Relaxed point defects in ScTeTiSbRh2 (P-4m2)

Each is one defect in a periodic cell, named by the atoms that it adds and removes. Nearby atoms may have rearranged, and its site needn't be the most stable one. Unless it was free, the lattice is the bulk crystal's, which may come from another functional.

One interstitial H atom (HRh16Sb8Sc8Te8Ti8, charge -1), relaxed in r2SCAN:
49
Lattice="0 8.7477 -6.2046 8.7477 0 -6.2046 -8.7477 0 -6.2046" pbc="T T T"
Rh -0.016 6.537 -16.986
Ti -2.188 6.556 -15.505
Te 2.184 2.272 -12.452
Te -2.165 2.17 -12.404
Sc -0.016 4.4 -12.408
Sc 4.391 4.399 -12.406
Te -2.209 6.578 -12.406
Te 2.187 6.571 -12.413
Sc -8.541 8.744 -12.298
H -6.526 8.738 -11.169
Rh -4.371 2.182 -10.791
Rh -0.018 2.209 -10.78
Rh 4.395 2.214 -10.777
Rh -4.348 6.535 -10.776
Rh 0.001 6.565 -10.792
Rh 4.378 6.567 -10.79
Ti 2.188 2.113 -9.361
Ti -6.559 6.643 -9.367
Sb -4.351 0.001 -9.288
Sb -0.03 0 -9.28
Sb 4.409 0 -9.276
Ti -2.188 2.193 -9.299
Ti 6.564 2.194 -9.3
Sb -8.741 4.372 -9.301
Sb -4.38 4.369 -9.301
Sb 0.006 4.375 -9.303
Sb 4.368 4.378 -9.301
Ti -2.183 6.552 -9.3
Ti 2.188 6.561 -9.321
Sb -0.025 8.746 -9.292
Rh 2.184 8.746 -7.908
Rh -2.197 0 -7.794
Rh 2.189 0.003 -7.819
Rh 2.187 4.332 -7.825
Rh -6.56 4.415 -7.825
Rh -2.186 4.375 -7.819
Rh 6.562 4.375 -7.821
Sc -0.009 0.001 -6.189
Sc 4.383 0 -6.186
Te -2.21 2.168 -6.201
Te 2.187 2.176 -6.207
Sc -0.018 4.348 -6.202
Sc 4.393 4.348 -6.202
Te 2.187 6.469 -6.249
Te -2.166 6.576 -6.201
Sc -4.594 0 -6.079
Rh -0.001 2.183 -4.584
Ti 2.186 2.186 -3.116
Rh -2.171 0.001 -1.584

One interstitial H atom (HRh36Sb18Sc18Te18Ti18, charge +1), relaxed in r2SCAN:
109
Lattice="-4.3739 -13.1216 0 -8.7477 8.7477 -6.2046 4.3739 4.3739 -12.4092" pbc="T T T"
Rh -4.371 6.561 -17.004
Rh -4.373 10.901 -17.034
Ti -6.538 -2.208 -15.523
Sb -8.744 -0.116 -15.505
Sb -4.36 -0.014 -15.516
Ti -6.499 2.191 -15.485
Sb -4.356 4.385 -15.512
Ti -6.539 6.583 -15.527
Ti -2.174 6.558 -15.516
Sb -4.36 8.744 -15.516
H -8.707 2.189 -15.312
Rh -2.176 -4.383 -14.019
Rh -6.552 0.002 -14.035
Rh -2.183 -0.001 -14.033
Rh -6.551 4.378 -14.037
Rh -2.176 4.376 -14.026
Rh -6.558 8.749 -14.043
Rh -2.175 8.747 -14.032
Te -2.17 -6.561 -12.4
Sc -4.37 -4.369 -12.41
Sc 0.002 -4.358 -12.416
Te -6.56 -2.184 -12.414
Te -2.188 -2.182 -12.417
Sc -8.749 0.001 -12.413
Sc -4.372 0.008 -12.416
Sc 0.002 0.013 -12.428
Te -6.562 2.191 -12.411
Te -2.187 2.189 -12.414
Te 2.191 2.181 -12.42
Sc -4.369 4.379 -12.413
Sc 0.005 4.375 -12.41
Te -6.556 6.566 -12.414
Te -2.178 6.564 -12.407
Sc -4.371 8.751 -12.415
Rh -4.363 -6.559 -10.783
Rh -8.755 -2.185 -10.797
Rh -4.382 -2.18 -10.798
Rh -0.003 -2.155 -10.83
Rh -8.753 2.183 -10.801
Rh -4.381 2.188 -10.801
Rh -0.002 2.186 -10.802
Rh -4.375 6.562 -10.796
Rh -0.009 -6.561 -10.718
Ti -2.246 -6.559 -9.286
Sb -8.751 -4.373 -9.308
Sb -4.386 -4.361 -9.309
Sb 0.001 -4.256 -9.3
Ti -10.94 -2.191 -9.308
Ti -6.574 -2.185 -9.309
Ti -2.214 -2.163 -9.321
Sb -8.752 0 -9.307
Sb -4.385 0.007 -9.311
Sb -0.004 0.003 -9.315
Ti -6.566 2.184 -9.311
Ti -2.197 2.187 -9.315
Ti 2.169 2.17 -9.323
Sb -8.743 4.37 -9.317
Sb -4.371 4.373 -9.313
Sb -0.008 4.364 -9.311
Ti -6.562 6.558 -9.312
Ti -2.194 6.561 -9.307
Rh -2.192 -8.748 -7.833
Rh -10.939 -4.37 -7.814
Rh -6.568 -4.374 -7.82
Rh -2.194 -4.371 -7.832
Rh -10.94 -0.009 -7.814
Rh -6.568 -0.002 -7.822
Rh -2.194 0.001 -7.833
Rh -6.558 4.37 -7.831
Rh -2.19 4.371 -7.826
Sc -4.376 -8.747 -6.21
Te -6.556 -6.563 -6.208
Te -2.183 -6.559 -6.209
Sc -8.748 -4.375 -6.204
Sc -4.378 -4.372 -6.208
Sc 0 -4.37 -6.211
Te -10.943 -2.188 -6.192
Te -6.561 -2.186 -6.202
Te -2.187 -2.183 -6.209
Sc -8.748 0.003 -6.205
Sc -4.376 0.001 -6.209
Sc -0.001 0.002 -6.214
Te -10.928 2.191 -6.214
Te -6.552 2.187 -6.208
Te -2.182 2.185 -6.208
Te 2.188 2.187 -6.211
Sc -8.743 4.363 -6.223
Sc -4.371 4.37 -6.211
Te -6.551 6.554 -6.214
Sc -8.746 8.734 -6.212
Rh -8.746 -6.571 -4.592
Rh -4.374 -6.565 -4.594
Rh -8.76 -2.188 -4.576
Rh -4.376 -2.189 -4.59
Rh -0.002 -2.19 -4.596
Rh -4.369 2.181 -4.59
Rh 0 2.183 -4.593
Sb -4.369 -8.751 -3.108
Ti -6.553 -6.567 -3.106
Ti -2.189 -6.566 -3.107
Sb -4.37 -4.378 -3.11
Ti -6.554 -2.188 -3.102
Ti -2.185 -2.191 -3.109
Sb -4.362 -0.004 -3.102
Sb 0.006 -0.004 -3.108
Ti -2.178 2.181 -3.105
Sb -4.356 4.365 -3.104
Rh -2.183 -4.378 -1.63
Rh -2.176 0.003 -1.611
